Relaxed structures from a DFT study of interstitial F in a stack of monoclinic HfO2(001) between Ti3AlC(001) electrodes

They can include metastable forms and reference structures, such as a clean host or a free molecule. Learned potentials proposed many of the starting structures, and made any amorphous part.

A periodic cell (Al24C16FHf60O120Ti56, net moment 0.2 μB), relaxed in r2SCAN:
277
Lattice="11.465 0 0 0.1213 11.555 0 -0.1703 -0.0264 27.0617" pbc="T T T"
Al 5.26 0.03 0.006
Al 10.998 0.038 0.042
Ti 5.617 3.122 -0.003
Ti 2.596 6.07 0.032
Al 8.275 3.09 0.218
Al 5.434 5.794 0.206
Al 2.544 8.814 0.166
Ti 1.036 1.552 1.819
Ti 3.868 1.604 1.844
Ti 1.157 4.394 1.844
Ti 6.886 10.195 1.82
Ti 9.684 7.373 1.899
C 2.455 0.124 1.956
C 8.196 0.106 2.019
Ti 6.693 1.474 1.988
C 11.11 3.006 2.048
Ti 3.942 4.428 2.03
Ti 1.044 7.263 2.008
Ti 6.872 7.347 1.986
C 5.422 8.767 1.987
C 11.17 8.789 2.006
Ti 9.732 10.225 1.96
Ti 4.053 10.264 2.003
Ti 9.626 1.575 2.071
C 5.365 2.997 2.084
Ti 9.757 4.51 2.074
C 2.539 5.891 2.103
C 8.285 5.896 2.078
Ti 3.981 7.328 2.127
Ti 1.148 10.218 2.064
Ti 6.849 4.424 2.241
Al 5.323 0.1 4.114
Al 11.066 0.129 4.082
Ti 2.525 0.223 4.066
Al 2.5 2.987 4.131
Ti 11.25 3.007 4.139
Ti 11.052 8.729 4.109
Al 2.559 8.763 4.107
Al 8.283 8.774 4.121
Ti 5.522 8.854 4.1
Ti 8.22 11.541 4.099
Al 8.091 2.822 4.152
Ti 5.24 2.89 4.172
F 9.99 4.721 4.192
Ti 2.482 5.751 4.183
Al 5.404 5.891 4.173
Ti 8.302 6.026 4.211
Al 11.318 6.083 4.157
Ti 1.145 10.209 6.047
Ti 9.638 1.55 6.119
C 2.467 0.107 6.166
C 8.198 0.095 6.186
C 11.105 3 6.244
Ti 6.859 4.399 6.173
Ti 3.965 7.349 6.16
C 5.427 8.774 6.184
C 11.159 8.778 6.223
Ti 9.723 10.202 6.18
Ti 4.076 10.287 6.205
Ti 6.686 1.432 6.302
Ti 1.069 1.564 6.281
C 5.381 2.977 6.272
Ti 3.941 4.425 6.286
Ti 9.746 4.493 6.336
C 2.543 5.896 6.294
Ti 1.042 7.268 6.32
Ti 6.862 7.341 6.305
Ti 3.888 1.564 6.392
C 8.271 5.898 6.375
Ti 6.904 10.172 6.381
Ti 1.14 4.404 6.5
Ti 9.664 7.402 6.46
Al 2.564 8.882 8.03
Al 11.031 0.039 8.081
Al 8.259 2.906 8.067
Al 5.399 5.851 8.136
Ti 8.278 0.181 8.294
Al 2.594 3.052 8.318
Ti 5.363 3.171 8.344
Al 11.094 5.864 8.279
Ti 5.363 8.602 8.268
Ti 2.382 11.539 8.277
Al 5.291 0.056 8.35
Ti 11.087 2.741 8.384
Ti 2.648 6.16 8.442
Ti 11.31 8.969 8.355
Ti 8.252 5.489 8.547
Al 8.403 8.955 8.45
O 3.578 3.21 9.924
O 2.463 0.724 10.018
O 10.36 5.853 9.977
O 5.759 8.278 10.136
O 8.027 0.921 10.159
O 0.235 2.367 10.337
O 11.282 8.618 10.282
O 5.267 11.484 10.298
O 7.598 4.831 10.531
O 2.56 6.729 10.461
Hf 6.415 6.434 10.889
Hf 1.817 8.541 10.876
Hf 4.044 1.554 11.026
Hf 10.951 4.117 10.972
Hf 7.767 2.834 11.104
Hf 8.834 10.922 11.097
Hf 0.844 0.637 11.246
Hf 3.205 4.943 11.211
Hf 10.143 7.367 11.357
Hf 5.433 9.777 11.379
O 5.821 2.512 11.491
O 8.127 7.255 11.638
O 10.394 0.107 11.732
O 1.235 4.68 11.711
O 3.491 9.407 11.68
O 5.096 5.376 12.091
O 9.617 3.096 12.157
O 7.346 10.05 12.242
O 2.735 0.766 12.44
O 0.565 7.61 12.411
O 1.242 10.179 12.474
O 3.541 3.17 12.552
O 10.403 5.588 12.589
O 5.842 7.856 12.646
O 8.102 0.917 12.653
O 9.71 8.771 12.9
O 0.478 1.669 13.045
O 7.387 3.847 13.059
O 2.874 6.06 13.133
O 5.1 10.842 13.166
Hf 5.418 3.549 13.443
Hf 9.96 1.238 13.52
Hf 7.718 8.197 13.495
Hf 3.078 10.461 13.528
Hf 0.874 5.834 13.552
Hf 9.083 4.55 13.887
Hf 4.54 6.852 13.92
Hf 0.011 9.178 13.896
Hf 6.897 11.512 13.937
Hf 2.235 2.228 13.977
O 5.804 1.733 14.248
O 1.294 4.008 14.331
O 8.228 6.395 14.276
O 3.579 8.627 14.29
O 10.582 11.01 14.336
O 10.003 2.882 14.848
O 5.463 5.159 14.83
O 0.918 7.472 14.944
O 7.797 9.809 14.873
O 3.106 0.514 14.972
O 8.477 0.805 15.196
O 3.899 3.116 15.171
O 10.823 5.425 15.179
O 6.269 7.744 15.2
O 1.659 10.037 15.165
O 8.074 4.266 15.718
O 10.356 8.822 15.669
O 1.149 1.908 15.778
O 3.577 6.576 15.814
O 5.913 11.22 15.806
Hf 4.785 1.427 16.136
Hf 0.235 3.74 16.135
Hf 7.151 6.065 16.129
Hf 9.486 10.666 16.123
Hf 2.582 8.344 16.151
Hf 8.54 2.447 16.528
Hf 3.981 4.728 16.55
Hf 1.642 0.103 16.586
Hf 10.89 7.054 16.552
Hf 6.322 9.371 16.559
O 6.528 2.175 16.887
O 1.973 4.475 16.904
O 4.313 9.115 16.903
O 8.881 6.718 16.961
O 11.221 11.315 16.952
O 10.423 2.708 17.474
O 5.879 5.034 17.505
O 1.319 7.323 17.539
O 8.222 9.645 17.519
O 3.545 0.397 17.553
O 8.826 0.561 17.776
O 4.257 2.855 17.771
O 11.176 5.182 17.801
O 6.617 7.494 17.806
O 2.057 9.785 17.828
O 1.269 1.106 18.409
O 8.167 3.498 18.351
O 3.626 5.687 18.443
O 10.517 8.121 18.358
O 5.954 10.34 18.424
Hf 10.717 0.83 18.743
Hf 6.162 3.157 18.729
Hf 1.611 5.45 18.767
Hf 8.509 7.784 18.779
Hf 3.954 10.076 18.786
Hf 3.014 1.816 19.184
Hf 9.888 4.182 19.16
Hf 5.357 6.471 19.191
Hf 0.779 8.758 19.202
Hf 7.695 11.086 19.174
O 6.636 1.343 19.524
O 2.005 3.58 19.5
O 4.353 8.234 19.537
O 11.363 10.589 19.615
O 9.064 6.034 19.673
O 10.771 2.499 20.042
O 1.677 7.081 20.137
O 3.905 0.136 20.151
O 6.282 4.776 20.159
O 8.588 9.408 20.155
O 4.695 2.74 20.343
O 9.259 0.407 20.364
O 0.144 5.028 20.445
O 7.027 7.354 20.412
O 2.468 9.644 20.533
O 8.797 3.853 20.949
O 11.151 8.415 21.008
O 6.655 10.808 21.009
O 1.971 1.484 21.076
O 4.375 6.179 21.06
Hf 5.54 1.012 21.335
Hf 1.009 3.307 21.337
Hf 7.927 5.66 21.439
Hf 3.408 7.946 21.434
Hf 10.297 10.288 21.399
Hf 9.243 2.049 21.717
Hf 4.862 4.326 21.791
Hf 0.238 6.642 21.821
Hf 7.111 8.997 21.828
Hf 2.477 11.226 21.919
O 2.808 3.957 22.103
O 7.286 1.643 22.22
O 5.098 8.738 22.204
O 0.519 10.899 22.373
O 11.136 2.29 22.515
O 9.736 5.964 22.503
O 2.11 6.862 22.669
O 4.249 0.036 22.781
O 6.687 4.641 22.83
O 9.072 9.226 22.761
O 9.564 0.231 22.936
O 5.035 2.457 22.887
O 7.432 7.196 22.966
O 0.548 4.728 23.121
O 2.849 9.342 23.284
O 8.862 3.146 23.572
O 11.328 7.764 23.608
O 4.437 5.311 23.663
O 6.785 10.075 23.672
O 1.944 0.71 23.866
Hf 2.489 4.883 23.917
Hf -0.062 0.845 23.963
Hf 6.976 2.544 24.084
Hf 9.317 7.375 24.055
Hf 4.804 9.791 24.109
Hf 3.776 1.589 24.32
Hf 10.326 4.284 24.271
Hf 6.135 6.181 24.425
Hf 8.65 10.674 24.37
Hf 1.619 8.148 24.493
O 5.33 7.981 24.867
O 7.616 0.815 24.953
O 2.647 3.209 25.007
O 8.157 5.99 25.025
O 11.139 2.591 25.055
O 2.238 6.395 25.173
O 5.351 2.387 25.301
O 10.569 11.241 25.304
O 9.058 8.864 25.41
O 4.302 11.457 25.407
Al 2.401 3.029 26.928
Al 10.879 5.815 26.929
Ti 5.159 8.492 26.901
Ti 2.515 11.432 26.919
Ti 7.903 0.372 26.982
Ti 10.862 3.012 26.958
Ti 7.969 5.683 26.981
Ti 11.017 8.725 26.962
Al 8.198 8.821 27.058

A periodic cell (Al24C16FHf60O120Ti56), relaxed in r2SCAN:
277
Lattice="11.465 0 0 0.1213 11.555 0 -0.1703 -0.0264 27.0617" pbc="T T T"
Ti 2.616 6.085 0.033
Al 8.381 8.848 0.01
Al 11.018 0.053 0.055
Al 8.293 3.1 0.214
Al 5.438 5.803 0.212
Al 2.541 8.83 0.164
Ti 1.124 1.639 1.824
Ti 3.941 1.563 1.847
Ti 6.826 10.262 1.79
Ti 1.086 4.474 1.867
Ti 9.766 7.262 1.894
Ti 9.703 10.191 1.939
C 2.467 0.133 1.96
C 8.2 0.111 2.029
Ti 6.787 1.572 2.007
C 11.117 3.013 2.045
Ti 3.907 4.395 2.027
Ti 1.111 7.317 2.033
Ti 6.932 7.403 1.96
C 5.425 8.771 1.984
C 11.161 8.772 2.014
Ti 4.021 10.234 1.998
Ti 9.702 1.53 2.068
C 5.379 3.011 2.089
Ti 9.719 4.47 2.119
C 2.546 5.892 2.103
C 8.275 5.89 2.079
Ti 4.028 7.298 2.13
Ti 1.107 10.274 2.088
Ti 6.811 4.482 2.226
Al 5.336 0.123 4.112
Ti 8.077 0.079 4.106
Ti 2.574 0.245 4.069
Al 11.227 0.293 4.082
Al 2.516 3.007 4.127
Ti 11.24 3.099 4.147
Ti 11.118 8.648 4.11
Al 2.572 8.776 4.11
Ti 5.5 8.894 4.098
F 9.443 9.935 4.096
Ti 5.283 2.913 4.179
Al 8.255 2.988 4.165
Ti 2.463 5.782 4.179
Al 5.417 5.906 4.182
Al 11.152 5.885 4.171
Ti 8.368 5.952 4.218
Al 8.113 8.576 4.153
Ti 1.11 10.259 6.026
Ti 9.699 1.515 6.12
C 2.479 0.12 6.168
C 8.203 0.097 6.185
Ti 6.824 4.449 6.207
Ti 4.005 7.322 6.163
C 5.43 8.773 6.184
C 11.151 8.769 6.215
Ti 9.688 10.164 6.22
Ti 4.045 10.26 6.208
Ti 6.76 1.508 6.299
Ti 1.144 1.643 6.291
C 5.392 2.989 6.282
C 11.107 3.005 6.251
Ti 3.91 4.397 6.286
Ti 9.722 4.47 6.282
C 2.544 5.898 6.29
Ti 1.092 7.312 6.286
Ti 6.922 7.394 6.336
Ti 3.95 1.53 6.4
C 8.261 5.887 6.394
Ti 6.833 10.247 6.416
Ti 1.089 4.458 6.46
Ti 9.73 7.307 6.451
Al 2.563 8.884 8.028
Al 11.043 0.046 8.072
Al 8.286 2.926 8.075
Al 5.401 5.866 8.133
Ti 2.26 -0.007 8.271
Ti 8.291 0.194 8.298
Al 2.587 3.072 8.299
Al 11.107 5.865 8.285
Ti 5.37 8.613 8.271
Ti 11.327 8.972 8.345
Al 5.302 0.076 8.372
Ti 11.105 2.749 8.381
Ti 5.347 3.201 8.366
Ti 2.659 6.158 8.439
Al 8.408 8.942 8.447
Ti 8.29 5.519 8.558
O 3.561 3.208 9.918
O 2.459 0.704 10.023
O 10.311 5.845 9.966
O 5.745 8.272 10.14
O 8.021 0.904 10.165
O 0.244 2.371 10.342
O 11.282 8.603 10.269
O 5.267 11.476 10.309
O 7.584 4.815 10.532
O 2.564 6.732 10.458
Hf 6.411 6.427 10.889
Hf 1.812 8.538 10.877
Hf 4.037 1.552 11.018
Hf 10.938 4.117 10.966
Hf 7.764 2.822 11.107
Hf 8.832 10.906 11.102
Hf 0.839 0.637 11.245
Hf 3.197 4.94 11.208
Hf 10.133 7.367 11.353
Hf 5.428 9.77 11.388
O 5.814 2.509 11.487
O 8.118 7.241 11.648
O 10.39 0.102 11.731
O 1.223 4.689 11.703
O 3.485 9.405 11.681
O 5.089 5.372 12.092
O 9.613 3.089 12.157
O 7.341 10.044 12.248
O 2.732 0.763 12.441
O 0.555 7.608 12.408
O 3.533 3.167 12.548
O 1.235 10.174 12.473
O 10.394 5.586 12.584
O 5.836 7.852 12.649
O 8.098 0.909 12.655
O 9.703 8.774 12.89
O 0.474 1.661 13.047
O 7.382 3.837 13.061
O 2.866 6.057 13.132
O 5.095 10.83 13.177
Hf 5.411 3.545 13.44
Hf 9.956 1.233 13.52
Hf 0.866 5.83 13.548
Hf 7.711 8.191 13.498
Hf 3.071 10.458 13.529
Hf 9.078 4.546 13.887
Hf 4.532 6.846 13.919
Hf 11.47 9.174 13.893
Hf 6.893 11.507 13.94
Hf 2.231 2.224 13.975
O 5.797 1.728 14.247
O 1.288 4.004 14.327
O 8.225 6.39 14.279
O 3.572 8.622 14.289
O 10.577 11.005 14.336
O 9.999 2.878 14.848
O 5.458 5.153 14.83
O 0.912 7.468 14.942
O 7.793 9.804 14.876
O 3.102 0.51 14.973
O 8.473 0.8 15.197
O 3.894 3.112 15.169
O 10.818 5.421 15.178
O 6.265 7.739 15.201
O 1.653 10.034 15.165
O 8.071 4.261 15.719
O 10.349 8.816 15.666
O 1.145 1.904 15.777
O 3.572 6.571 15.813
O 5.912 11.218 15.811
Hf 4.781 1.424 16.135
Hf 0.232 3.736 16.134
Hf 7.148 6.06 16.13
Hf 9.482 10.661 16.124
Hf 2.578 8.341 16.15
Hf 8.536 2.443 16.529
Hf 3.978 4.724 16.549
Hf 1.638 0.1 16.586
Hf 10.886 7.049 16.55
Hf 6.319 9.367 16.56
O 6.525 2.173 16.887
O 1.969 4.47 16.903
O 4.309 9.112 16.902
O 8.877 6.713 16.962
O 11.218 11.31 16.953
O 10.42 2.704 17.474
O 5.876 5.03 17.505
O 1.315 7.319 17.538
O 8.219 9.641 17.521
O 3.542 0.393 17.553
O 8.824 0.557 17.777
O 4.254 2.851 17.771
O 11.173 5.178 17.801
O 6.615 7.49 17.806
O 2.054 9.782 17.827
O 1.266 1.104 18.408
O 8.164 3.493 18.352
O 3.622 5.684 18.441
O 10.514 8.118 18.357
O 5.951 10.335 18.425
Hf 10.715 0.826 18.744
Hf 6.16 3.154 18.729
Hf 1.609 5.446 18.766
Hf 8.507 7.78 18.779
Hf 3.951 10.072 18.785
Hf 3.011 1.812 19.184
Hf 9.885 4.177 19.161
Hf 5.353 6.467 19.19
Hf 0.776 8.754 19.201
Hf 7.693 11.081 19.175
O 6.635 1.339 19.523
O 2.006 3.579 19.503
O 4.35 8.23 19.537
O 11.362 10.586 19.616
O 9.061 6.029 19.673
O 10.77 2.495 20.043
O 1.674 7.077 20.135
O 3.903 0.133 20.15
O 6.28 4.773 20.16
O 8.586 9.403 20.156
O 4.694 2.736 20.344
O 9.258 0.403 20.367
O 0.143 5.024 20.445
O 7.025 7.351 20.412
O 2.466 9.64 20.532
O 8.795 3.848 20.95
O 11.149 8.411 21.008
O 6.653 10.804 21.007
O 1.967 1.48 21.073
O 4.371 6.175 21.059
Hf 5.54 1.009 21.334
Hf 1.01 3.304 21.34
Hf 7.926 5.657 21.439
Hf 3.406 7.943 21.434
Hf 10.296 10.283 21.401
Hf 9.242 2.044 21.718
Hf 4.861 4.324 21.792
Hf 0.237 6.638 21.82
Hf 7.111 8.993 21.828
Hf 2.475 11.224 21.917
O 2.809 3.947 22.112
O 7.286 1.637 22.223
O 5.097 8.736 22.203
O 0.518 10.893 22.376
O 11.135 2.286 22.517
O 9.735 5.959 22.501
O 2.109 6.86 22.668
O 4.248 0.035 22.776
O 6.687 4.637 22.832
O 9.071 9.222 22.762
O 9.566 0.225 22.939
O 5.038 2.456 22.889
O 7.431 7.193 22.965
O 0.552 4.725 23.121
O 2.849 9.341 23.285
O 8.862 3.138 23.574
O 11.326 7.76 23.608
O 4.435 5.313 23.661
O 6.784 10.08 23.669
O 1.943 0.715 23.856
Hf 2.49 4.881 23.924
Hf -0.063 0.838 23.966
Hf 6.976 2.541 24.086
Hf 9.316 7.369 24.056
Hf 4.803 9.791 24.105
Hf 3.774 1.591 24.313
Hf 10.33 4.274 24.269
Hf 6.133 6.18 24.43
Hf 8.648 10.67 24.373
Hf 1.615 8.15 24.494
O 5.335 7.985 24.865
O 7.622 0.813 24.959
O 2.655 3.207 25.015
O 8.153 5.993 25.027
O 11.148 2.584 25.057
O 2.238 6.399 25.172
O 5.354 2.37 25.307
O 10.565 11.242 25.318
O 9.037 8.857 25.409
O 4.289 11.456 25.401
Al 2.417 3.049 26.945
Al 10.891 5.814 26.912
Ti 5.17 8.498 26.9
Ti 2.513 11.456 26.932
Al 5.093 0.029 27.046
Ti 7.931 0.385 26.985
Ti 10.877 3.018 26.961
Ti 7.987 5.689 26.981
Ti 11.044 8.749 26.97
Ti 5.455 3.111 27.056

A periodic cell (Al24C16FHf60O120Ti56, net moment 0.4 μB), relaxed in r2SCAN:
277
Lattice="11.465 0 0 0.1213 11.555 0 -0.1703 -0.0264 27.0617" pbc="T T T"
Al 5.27 0.045 0.004
Al 11.002 0.035 0.046
Ti 5.628 3.126 -0.002
Ti 2.59 6.079 0.032
Al 8.388 8.835 0.001
Al 8.289 3.097 0.224
Al 5.44 5.794 0.205
Al 2.542 8.81 0.167
Ti 1.044 1.562 1.821
Ti 3.851 1.612 1.825
Ti 6.895 10.173 1.793
Ti 1.135 4.403 1.865
Ti 9.7 7.344 1.922
C 2.448 0.116 1.953
C 8.193 0.097 2.03
Ti 6.738 1.511 1.965
C 11.107 3.002 2.041
Ti 3.943 4.435 2.024
Ti 1.045 7.257 2.042
Ti 6.886 7.348 1.983
C 5.42 8.757 1.988
C 11.169 8.774 2.014
Ti 9.743 10.219 1.962
Ti 4.052 10.256 1.98
Ti 9.645 1.568 2.074
C 5.364 2.988 2.089
Ti 9.778 4.528 2.101
C 2.534 5.883 2.103
C 8.281 5.891 2.071
Ti 3.982 7.323 2.125
Ti 1.146 10.213 2.069
Ti 6.849 4.433 2.244
Al 11.07 0.128 4.085
Ti 2.5 0.25 4.064
F 6.482 1.247 4.149
Al 2.502 3.004 4.132
Ti 11.256 3.054 4.141
Ti 11.079 8.69 4.115
Al 2.577 8.773 4.108
Ti 5.553 8.816 4.102
Al 8.304 8.769 4.127
Al 5.268 11.469 4.099
Ti 8.287 11.527 4.104
Ti 5.229 2.956 4.177
Al 8.402 3.132 4.16
Ti 2.455 5.776 4.181
Al 5.407 5.889 4.175
Al 11.145 5.887 4.176
Ti 8.351 6.014 4.213
Ti 1.15 10.203 6.047
Ti 9.642 1.554 6.12
C 2.463 0.102 6.165
C 8.197 0.086 6.189
C 11.101 2.997 6.245
Ti 6.871 4.401 6.174
Ti 3.966 7.35 6.162
C 5.428 8.765 6.186
C 11.16 8.768 6.224
Ti 9.74 10.202 6.189
Ti 4.083 10.288 6.238
Ti 6.709 1.45 6.344
Ti 1.065 1.567 6.273
C 5.382 2.972 6.268
Ti 3.953 4.44 6.288
Ti 9.772 4.52 6.291
C 2.539 5.89 6.293
Ti 1.047 7.265 6.292
Ti 6.872 7.334 6.303
Ti 3.86 1.583 6.412
C 8.269 5.895 6.389
Ti 9.676 7.379 6.435
Ti 6.925 10.143 6.417
Ti 1.127 4.405 6.462
Al 2.565 8.879 8.032
Al 11.035 0.04 8.085
Al 8.28 2.923 8.07
Al 5.404 5.85 8.137
Ti 2.263 -0.006 8.275
Ti 8.286 0.189 8.306
Al 2.591 3.076 8.318
Ti 5.358 3.173 8.345
Al 11.106 5.868 8.273
Ti 5.375 8.597 8.271
Al 5.3 0.066 8.362
Ti 11.091 2.753 8.378
Ti 2.65 6.165 8.441
Ti 11.328 8.962 8.352
Ti 8.282 5.508 8.546
Al 8.425 8.943 8.466
O 3.569 3.214 9.929
O 2.461 0.717 10.023
O 10.334 5.855 9.964
O 5.76 8.278 10.141
O 8.021 0.903 10.171
O 0.24 2.376 10.337
O 11.287 8.621 10.28
O 5.264 11.481 10.301
O 7.591 4.822 10.531
O 2.563 6.73 10.463
Hf 6.413 6.428 10.891
Hf 1.815 8.538 10.88
Hf 4.041 1.556 11.026
Hf 10.939 4.123 10.966
Hf 7.766 2.824 11.108
Hf 8.84 10.905 11.105
Hf 0.84 0.645 11.245
Hf 3.198 4.943 11.216
Hf 10.132 7.375 11.347
Hf 5.43 9.776 11.385
O 5.818 2.509 11.495
O 8.119 7.245 11.649
O 10.393 0.11 11.734
O 1.225 4.687 11.708
O 3.488 9.408 11.68
O 5.091 5.375 12.093
O 9.615 3.094 12.156
O 7.341 10.049 12.247
O 2.732 0.768 12.442
O 0.555 7.61 12.409
O 1.239 10.178 12.476
O 3.537 3.171 12.555
O 10.394 5.591 12.583
O 5.837 7.856 12.65
O 8.101 0.917 12.659
O 9.703 8.783 12.887
O 0.476 1.67 13.047
O 7.384 3.844 13.06
O 2.867 6.061 13.135
O 5.096 10.842 13.17
Hf 5.414 3.548 13.445
Hf 9.958 1.238 13.523
Hf 0.865 5.835 13.55
Hf 7.713 8.195 13.497
Hf 3.073 10.463 13.53
Hf 9.079 4.552 13.887
Hf 4.534 6.851 13.921
Hf 11.471 9.179 13.893
Hf 6.894 11.512 13.939
Hf 2.232 2.229 13.979
O 5.8 1.733 14.252
O 1.29 4.009 14.331
O 8.226 6.396 14.281
O 3.574 8.627 14.29
O 10.579 11.011 14.338
O 9.999 2.884 14.848
O 5.459 5.158 14.832
O 0.913 7.473 14.943
O 7.793 9.809 14.875
O 3.102 0.514 14.974
O 8.474 0.805 15.2
O 3.896 3.116 15.173
O 10.819 5.426 15.178
O 6.265 7.744 15.202
O 1.654 10.037 15.166
O 8.07 4.265 15.719
O 10.348 8.82 15.665
O 1.145 1.908 15.779
O 3.573 6.576 15.815
O 5.91 11.22 15.809
Hf 4.782 1.427 16.138
Hf 0.232 3.74 16.135
Hf 7.148 6.065 16.131
Hf 9.483 10.665 16.124
Hf 2.578 8.345 16.152
Hf 8.536 2.447 16.529
Hf 1.638 0.103 16.587
Hf 3.978 4.728 16.551
Hf 10.887 7.054 16.551
Hf 6.319 9.371 16.561
O 6.525 2.175 16.889
O 1.969 4.474 16.905
O 4.31 9.115 16.904
O 8.878 6.716 16.964
O 11.218 11.313 16.954
O 10.419 2.708 17.474
O 5.876 5.034 17.507
O 1.315 7.322 17.538
O 8.219 9.644 17.521
O 3.542 0.396 17.554
O 8.824 0.561 17.778
O 4.254 2.855 17.773
O 11.172 5.182 17.801
O 6.615 7.493 17.808
O 2.054 9.785 17.829
O 1.266 1.106 18.41
O 8.164 3.498 18.352
O 3.622 5.686 18.444
O 10.514 8.123 18.356
O 5.951 10.339 18.426
Hf 10.714 0.829 18.744
Hf 6.159 3.157 18.731
Hf 1.608 5.449 18.767
Hf 8.507 7.784 18.78
Hf 3.951 10.075 18.787
Hf 3.011 1.815 19.186
Hf 9.885 4.181 19.16
Hf 5.353 6.47 19.192
Hf 0.776 8.757 19.202
Hf 7.693 11.085 19.176
O 6.634 1.343 19.526
O 2.003 3.58 19.502
O 4.349 8.233 19.538
O 11.363 10.59 19.618
O 9.062 6.034 19.675
O 10.769 2.499 20.041
O 1.674 7.081 20.136
O 3.903 0.135 20.152
O 6.28 4.776 20.161
O 8.585 9.407 20.156
O 4.693 2.74 20.345
O 9.258 0.406 20.366
O 0.142 5.027 20.445
O 7.024 7.353 20.414
O 2.466 9.644 20.535
O 8.795 3.852 20.95
O 11.148 8.414 21.008
O 6.653 10.807 21.01
O 1.97 1.483 21.078
O 4.372 6.178 21.061
Hf 5.537 1.011 21.335
Hf 1.006 3.306 21.339
Hf 7.925 5.659 21.439
Hf 3.405 7.945 21.435
Hf 10.297 10.289 21.402
Hf 9.243 2.047 21.719
Hf 4.859 4.325 21.793
Hf 0.236 6.641 21.82
Hf 7.109 8.996 21.828
Hf 2.473 11.225 21.922
O 2.805 3.957 22.105
O 7.285 1.64 22.222
O 5.096 8.738 22.203
O 0.517 10.897 22.379
O 11.138 2.278 22.511
O 9.734 5.962 22.503
O 2.107 6.86 22.668
O 4.246 0.034 22.782
O 6.686 4.638 22.832
O 9.069 9.225 22.76
O 9.563 0.23 22.938
O 5.033 2.455 22.888
O 7.43 7.195 22.968
O 0.543 4.726 23.126
O 2.848 9.339 23.286
O 8.863 3.142 23.572
O 11.326 7.762 23.607
O 4.436 5.31 23.665
O 6.783 10.075 23.672
O 1.943 0.707 23.873
Hf 2.485 4.881 23.919
Hf -0.063 0.849 23.972
Hf 6.976 2.542 24.083
Hf 9.316 7.377 24.052
Hf 4.803 9.787 24.106
Hf 3.778 1.587 24.323
Hf 10.313 4.297 24.278
Hf 6.138 6.175 24.427
Hf 8.649 10.674 24.369
Hf 1.616 8.146 24.495
O 5.336 7.979 24.866
O 7.615 0.813 24.956
O 2.648 3.207 25.009
O 8.172 5.972 25.014
O 11.137 2.601 25.052
O 2.252 6.398 25.17
O 5.352 2.389 25.301
O 10.557 11.246 25.31
O 9.053 8.864 25.407
O 4.31 11.453 25.408
Al 2.399 3.042 26.928
Al 10.891 5.819 26.942
Ti 5.171 8.489 26.901
Ti 2.518 11.434 26.919
Ti 7.918 0.383 26.983
Ti 10.862 3.022 26.957
Ti 7.991 5.681 26.977
Ti 11.037 8.718 26.971
